Relaxed point defects in Zr2WP2O12 (Pbcn)

Each is one defect in a periodic cell, named by the atoms that it adds and removes. Nearby atoms may have rearranged, and its site needn't be the most stable one. Unless it was free, the lattice is the bulk crystal's, which may come from another functional.

W in place of one O atom (O47P8W5Zr8, charge +1, atomic moments summing to 0.9 μB), loosely relaxed in r2SCAN:
68
Lattice="0 9.2302 0 0 0 9.407 12.385 0 0" pbc="T T T"
O 8.923 6.402 0.035
O 9.608 1.715 0.069
Zr 1.619 2.046 0.375
Zr 4.613 6.666 0.452
O 12.013 1.607 0.697
O 8.101 4.159 0.731
O 10.615 8.735 0.693
O 6.561 6.127 0.761
P 10.634 1.005 0.942
P 7.993 5.665 0.996
O 6.988 1.413 1.219
O 11.408 5.7 1.265
O 1.353 3.967 1.432
O 5.051 8.509 1.558
O 2.05 1.232 2.231
O 4.038 5.892 2.249
W 6.147 0.381 2.396
O 10.283 1.231 2.434
W 0.259 4.95 2.425
O 8.384 5.962 2.452
O 1.052 6.358 3.181
O 7.369 8.639 3.248
O 11.429 3.789 3.399
O 5.215 1.409 3.533
P 1.534 1.277 3.675
P 4.445 5.769 3.716
O 5.88 6.227 3.896
O 4.308 4.31 4.151
Zr 7.825 6.75 4.249
Zr 10.539 1.996 4.257
O 1.659 9.119 4.298
O 2.511 2.288 4.528
W 0.732 3.32 4.574
O 3.525 6.64 4.581
O 8.77 2.708 4.793
O 9.629 7.391 4.901
Zr 1.636 7.207 5.08
Zr 4.592 2.587 5.18
O 10.747 0.313 5.319
O 8.089 5.038 5.358
O 12.031 7.408 5.494
O 6.486 3.127 5.574
P 7.93 3.586 5.754
O 1.298 5.06 5.774
P 10.681 8.066 5.781
O 11.5 2.972 5.916
O 6.997 7.88 5.882
O 4.928 0.706 6.201
W 0.068 4.216 6.938
O 3.961 3.296 6.976
O 2.114 7.777 6.972
W 6.129 8.906 7.039
O 8.388 3.347 7.185
O 10.34 7.976 7.258
O 11.307 5.393 7.635
O 7.3 0.733 7.856
O 0.938 3.274 8.158
O 5.326 7.859 8.224
P 4.401 3.511 8.435
P 1.784 8.082 8.443
O 5.848 3.081 8.608
O 1.819 0.371 8.663
O 4.245 4.989 8.776
O 0.418 7.518 8.778
Zr 7.789 2.517 8.986
Zr 10.842 6.985 9.064
O 3.504 2.671 9.348
O 2.804 7.429 9.362

W in place of one O atom (O47P8W5Zr8, charge +5, atomic moments summing to 1 μB), loosely relaxed in r2SCAN:
68
Lattice="0 9.2302 0 0 0 9.407 12.385 0 0" pbc="T T T"
O 9.763 1.816 0.123
O 8.952 6.384 0.065
Zr 4.623 6.613 0.412
O 8.079 4.136 0.683
O 6.522 6.067 0.718
O 10.533 8.753 0.715
O 12.156 1.427 0.807
Zr 1.584 2.138 0.776
P 10.655 0.999 1.044
P 7.976 5.631 0.985
O 6.973 1.414 1.183
O 1.137 4.004 1.198
O 11.495 6.102 1.313
O 5.028 8.497 1.352
O 3.942 5.99 2.225
W 6.145 0.3 2.276
W 0.005 4.967 2.294
O 10.339 1.259 2.513
O 8.318 5.891 2.453
O 2.268 1.626 2.604
O 7.36 8.507 3.016
O 11.301 3.863 3.106
O 0.948 5.905 3.481
O 5.233 1.236 3.558
P 4.373 5.768 3.682
O 5.798 6.203 3.895
P 1.731 1.098 3.963
O 4.246 4.236 3.973
O 1.855 8.823 3.981
O 0.354 1.63 4.195
Zr 7.776 6.727 4.218
Zr 10.695 2.084 4.328
O 3.43 6.496 4.643
O 8.905 2.867 4.797
O 9.59 7.437 4.79
Zr 4.733 2.605 4.933
Zr 1.526 7.099 5.02
O 2.663 1.674 5.131
O 7.958 5.094 5.444
O 12.011 7.629 5.395
O 10.517 0.424 5.462
O 6.536 3.035 5.525
P 10.587 8.142 5.694
O 6.84 8.153 5.666
P 7.972 3.611 5.752
O 11.531 3.451 5.905
O 1.288 5.312 6.284
O 4.588 0.743 6.667
O 2.042 8.757 6.789
O 3.832 3.131 6.939
W 0.238 4.133 7.086
W 6.084 8.886 7.074
W 2.735 1.361 7.231
O 8.36 3.325 7.197
O 10.291 7.813 7.165
O 1.237 2.624 7.81
O 7.284 0.64 7.91
O 5.523 7.583 8.108
O 11.673 5.11 8.2
P 4.407 3.378 8.418
P 1.835 8.496 8.395
O 5.834 3.013 8.538
O 0.431 8.019 8.627
O 4.005 4.725 8.939
O 3.471 2.183 9.035
Zr 7.903 2.484 8.988
Zr 10.766 7.122 8.981
O 2.901 7.587 8.965

W in place of one O atom (O47P8W5Zr8, charge -1, atomic moments summing to 0.8 μB), loosely relaxed in r2SCAN:
68
Lattice="0 9.2302 0 0 0 9.407 12.385 0 0" pbc="T T T"
O 8.937 6.408 0.046
O 9.618 1.631 0.098
Zr 1.593 2.117 0.367
Zr 4.621 6.672 0.458
O 10.744 8.658 0.605
O 8.11 4.158 0.729
O 12.009 1.611 0.796
O 6.578 6.135 0.784
P 10.664 0.893 0.964
P 8.018 5.671 0.996
O 6.982 1.43 1.229
O 1.398 3.991 1.344
O 11.447 5.634 1.266
O 5.039 8.535 1.564
O 2.282 1.3 2.164
O 4.028 5.942 2.261
W 6.141 0.402 2.407
O 10.225 1.025 2.441
W 0.269 4.801 2.495
O 8.396 5.941 2.464
O 11.225 3.662 3.169
O 7.358 8.633 3.232
O 1.033 6.173 3.392
P 1.661 1.228 3.57
O 5.246 1.43 3.574
P 4.432 5.793 3.732
O 5.892 6.195 3.886
O 4.251 4.325 4.132
O 1.807 9.028 4.091
Zr 10.396 1.994 4.216
Zr 7.845 6.742 4.251
W 0.427 3.08 4.422
O 2.482 2.183 4.603
O 3.565 6.679 4.615
O 8.585 2.769 4.737
O 9.646 7.388 4.873
Zr 1.632 7.247 5.119
Zr 4.485 2.616 5.195
O 8.027 5.097 5.439
O 10.503 0.391 5.461
O 12.042 7.664 5.461
O 6.369 3.235 5.642
O 11.303 3.373 5.761
P 7.838 3.622 5.761
O 6.99 7.918 5.845
P 10.628 8.123 5.812
O 4.94 0.742 6.235
O 1.403 5.543 6.352
W 0.258 4.249 6.861
O 2.231 8.08 6.914
O 3.957 3.313 7.012
W 6.146 8.924 7.038
O 8.342 3.33 7.177
O 10.301 7.867 7.261
O 11.292 5.239 7.683
O 7.335 0.723 7.859
O 1.02 3.081 7.978
O 5.378 7.857 8.23
P 1.816 8.12 8.386
P 4.439 3.484 8.465
O 5.887 3.044 8.603
O 0.487 7.435 8.613
O 1.771 0.357 8.804
O 4.318 4.967 8.821
Zr 7.857 2.505 8.986
Zr 10.951 6.774 9.027
O 2.855 7.412 9.264
O 3.555 2.645 9.371

W in place of one O atom (O47P8W5Zr8, charge -3, atomic moments summing to 0.8 μB), loosely relaxed in r2SCAN:
68
Lattice="0 9.2302 0 0 0 9.407 12.385 0 0" pbc="T T T"
O 8.945 6.444 0.243
Zr 4.572 6.807 0.261
Zr 1.648 2.003 0.389
O 12.075 1.47 0.67
O 8.1 4.178 0.734
O 10.476 8.791 0.754
O 6.495 6.083 0.902
P 10.618 1.066 0.955
O 11.689 5.969 1.111
P 7.934 5.664 1.158
O 7.106 1.578 1.358
O 1.424 3.891 1.419
O 5.223 8.545 1.407
O 2.155 1.219 2.23
W 0.224 4.946 2.246
O 3.943 6.093 2.197
W 6.26 0.383 2.362
O 10.257 1.413 2.401
O 8.292 5.909 2.62
O 11.468 3.886 3.122
O 7.484 8.635 3.188
O 0.973 6.027 3.449
O 5.222 1.281 3.498
P 4.365 5.727 3.606
P 1.773 1.087 3.711
O 4.297 4.212 3.841
O 0.316 1.478 3.899
O 5.779 6.207 3.874
O 1.974 8.869 4.145
Zr 10.791 2.176 4.256
Zr 7.566 6.919 4.533
O 2.636 2.023 4.551
O 3.441 6.413 4.635
O 8.966 2.993 4.688
O 9.565 7.422 4.913
Zr 4.584 2.545 5.063
Zr 1.616 7.111 5.166
O 10.488 0.46 5.346
O 6.577 3.001 5.337
O 11.999 7.689 5.441
O 7.911 5.111 5.547
P 7.945 3.597 5.667
P 10.585 8.205 5.723
O 6.638 8.092 5.794
O 11.498 3.221 5.915
O 4.642 0.851 6.214
O 1.224 5.354 6.26
O 4.139 3.629 6.771
O 2.215 7.972 6.943
O 8.354 3.199 7.094
W 0.043 4.255 7.075
O 10.263 8.043 7.219
W 5.674 8.857 7.451
W 3.425 0.46 7.905
O 11.243 5.363 7.878
O 0.961 3.08 8.122
O 5.773 7.118 8.081
O 6.928 0.758 8.231
P 4.454 3.602 8.268
O 5.91 3.293 8.519
O 0.341 7.911 8.637
P 1.889 8.065 8.562
O 3.603 2.408 8.862
Zr 7.768 2.505 8.945
O 4.055 4.881 8.938
Zr 10.767 7.123 8.986
O 9.688 1.801 9.399
O 2.438 6.865 9.36

W in place of one Zr atom (O48P8W5Zr7, charge +2), loosely relaxed in r2SCAN:
68
Lattice="0 9.2302 0 0 0 9.407 12.385 0 0" pbc="T T T"
O 9.74 1.908 0.013
O 8.951 6.442 0.103
W 1.547 2.086 0.422
Zr 4.598 6.704 0.469
O 10.562 8.859 0.643
O 12.12 1.579 0.727
O 8.042 4.189 0.66
O 6.544 6.177 0.746
P 10.621 1.112 0.95
P 7.963 5.677 1.001
O 7.147 1.344 1.227
O 11.64 5.978 1.178
O 1.173 3.735 1.442
O 5.054 8.536 1.511
O 2.07 1.317 2.06
W 0.068 4.917 2.331
O 4.006 5.927 2.267
W 6.224 0.34 2.369
O 10.284 1.371 2.41
O 8.342 5.893 2.465
O 11.241 3.962 3.174
O 7.381 8.542 3.225
O 5.348 1.403 3.499
O 0.951 5.901 3.509
P 1.739 1.087 3.62
P 4.419 5.715 3.733
O 0.341 1.612 3.818
O 5.841 6.205 3.935
O 1.849 8.826 3.885
O 4.301 4.234 4.097
Zr 10.738 2.095 4.272
Zr 7.81 6.691 4.272
O 2.743 1.862 4.436
O 3.473 6.509 4.649
O 8.925 2.769 4.835
O 9.682 7.381 4.756
Zr 4.593 2.518 5.139
Zr 1.643 7.189 5.139
O 10.569 0.405 5.351
O 8.058 5.025 5.402
O 12.064 7.634 5.435
O 6.522 3.045 5.492
P 7.944 3.544 5.73
P 10.639 8.134 5.665
O 11.622 3.266 5.881
O 7.071 7.856 5.908
O 4.992 0.671 6.198
O 1.231 5.328 6.306
O 2.141 8.117 6.943
O 3.924 3.22 7.014
W 0.077 4.243 7.089
O 10.266 7.904 7.141
W 6.166 8.866 7.051
O 8.296 3.315 7.202
O 7.311 0.687 7.918
O 11.296 5.265 7.919
O 5.301 7.802 8.19
O 0.894 3.106 8.299
P 1.762 8.209 8.417
P 4.324 3.486 8.458
O 0.35 7.737 8.641
O 1.817 0.526 8.833
O 5.689 2.934 8.783
O 4.168 4.945 8.841
Zr 7.772 2.506 8.988
Zr 10.753 7.149 8.951
O 2.742 7.507 9.327
O 3.257 2.698 9.38

W in place of one Zr atom (O48P8W5Zr7, charge +1, atomic moments summing to 0.9 μB), loosely relaxed in r2SCAN:
68
Lattice="0 9.2302 0 0 0 9.407 12.385 0 0" pbc="T T T"
O 9.717 1.904 0.025
O 8.947 6.459 0.092
W 1.538 2.126 0.435
Zr 4.57 6.707 0.463
O 8.037 4.206 0.648
O 10.571 8.868 0.638
O 12.105 1.616 0.723
O 6.543 6.197 0.744
P 10.63 1.12 0.953
P 7.962 5.697 0.986
O 7.14 1.345 1.224
O 11.602 5.995 1.197
O 1.166 3.792 1.489
O 5.055 8.535 1.517
O 2.104 1.216 2.083
W 0.053 4.933 2.35
O 4.011 5.922 2.269
W 6.221 0.34 2.37
O 10.28 1.368 2.413
O 8.344 5.902 2.454
O 11.225 3.964 3.191
O 7.377 8.539 3.229
O 5.354 1.402 3.504
O 0.95 5.926 3.513
P 1.754 1.071 3.599
P 4.421 5.713 3.735
O 0.354 1.608 3.83
O 5.85 6.19 3.929
O 1.841 8.818 3.95
O 4.301 4.231 4.097
Zr 10.774 2.097 4.271
Zr 7.816 6.682 4.267
O 2.751 1.848 4.448
O 3.492 6.512 4.655
O 8.92 2.744 4.825
O 9.672 7.378 4.768
Zr 4.563 2.514 5.145
Zr 1.645 7.185 5.157
O 10.569 0.397 5.348
O 8.06 5.006 5.383
O 12.052 7.614 5.45
O 6.518 3.033 5.478
P 7.942 3.522 5.712
P 10.636 8.132 5.677
O 11.579 3.263 5.879
O 7.069 7.844 5.908
O 4.999 0.664 6.192
O 1.236 5.318 6.279
O 2.155 8.062 6.946
O 3.943 3.221 7.018
W 6.172 8.865 7.049
W 0.064 4.253 7.073
O 10.253 7.914 7.148
O 8.288 3.307 7.19
O 7.318 0.688 7.911
O 11.283 5.284 7.921
O 0.887 3.149 8.238
O 5.312 7.812 8.195
P 1.768 8.232 8.422
P 4.327 3.485 8.469
O 0.364 7.701 8.642
O 1.795 0.513 8.756
O 5.698 2.931 8.786
O 4.209 4.958 8.822
Zr 7.773 2.515 8.986
Zr 10.789 7.144 8.955
O 2.751 7.49 9.321
O 3.266 2.735 9.393

W in place of one P atom (O48P7W5Zr8, charge +1), relaxed in r2SCAN:
68
Lattice="0 9.2302 0 0 0 9.407 12.385 0 0" pbc="T T T"
O 9.732 1.889 0.026
O 8.925 6.503 0.117
Zr 1.592 2.082 0.262
Zr 4.609 6.754 0.494
O 10.552 8.822 0.57
O 8.07 4.244 0.687
O 6.565 6.242 0.845
O 12.069 1.545 0.874
P 10.623 1.066 0.952
P 7.983 5.73 1.039
O 11.549 5.95 1.151
O 7.107 1.495 1.292
O 1.195 3.872 1.453
O 5.081 8.634 1.488
O 2.462 1.351 2.022
W 0.001 4.886 2.298
O 4.055 6.027 2.319
W 6.232 0.403 2.388
O 10.109 1.216 2.396
O 8.395 5.915 2.505
O 11.202 3.804 3.066
O 7.404 8.571 3.195
O 0.835 5.851 3.542
O 5.316 1.352 3.593
W 1.89 1.005 3.672
P 4.484 5.659 3.74
O 0.192 1.422 3.812
O 4.453 4.135 3.9
O 5.882 6.19 4.019
O 2.131 8.503 3.97
Zr 10.568 2.056 4.167
Zr 7.853 6.75 4.283
O 8.833 2.846 4.748
O 3.492 6.25 4.747
O 9.756 7.36 4.724
O 2.743 1.973 4.893
Zr 4.727 2.618 5.216
Zr 1.641 6.915 5.229
O 10.49 0.415 5.338
O 12.129 7.74 5.413
O 8.159 5.126 5.486
O 6.587 3.188 5.609
P 10.676 8.155 5.647
O 11.423 3.203 5.76
P 8.028 3.644 5.78
O 7.128 7.95 5.906
O 5.081 0.775 6.295
O 1.087 5.188 6.261
O 4.098 3.528 6.906
W 12.208 4.185 7.004
O 2.233 7.811 6.957
O 10.293 7.907 7.109
W 6.237 8.918 7.104
O 8.483 3.331 7.199
O 11.055 5.234 7.839
O 7.391 0.694 8.005
O 0.652 3.104 8.141
O 5.357 7.844 8.211
P 4.453 3.605 8.395
P 1.778 8.075 8.401
O 1.778 0.359 8.645
O 5.858 3.062 8.623
O 0.38 7.51 8.59
O 4.352 5.057 8.846
Zr 10.767 7.119 8.924
Zr 7.837 2.567 9.002
O 3.427 2.775 9.168
O 2.742 7.424 9.386
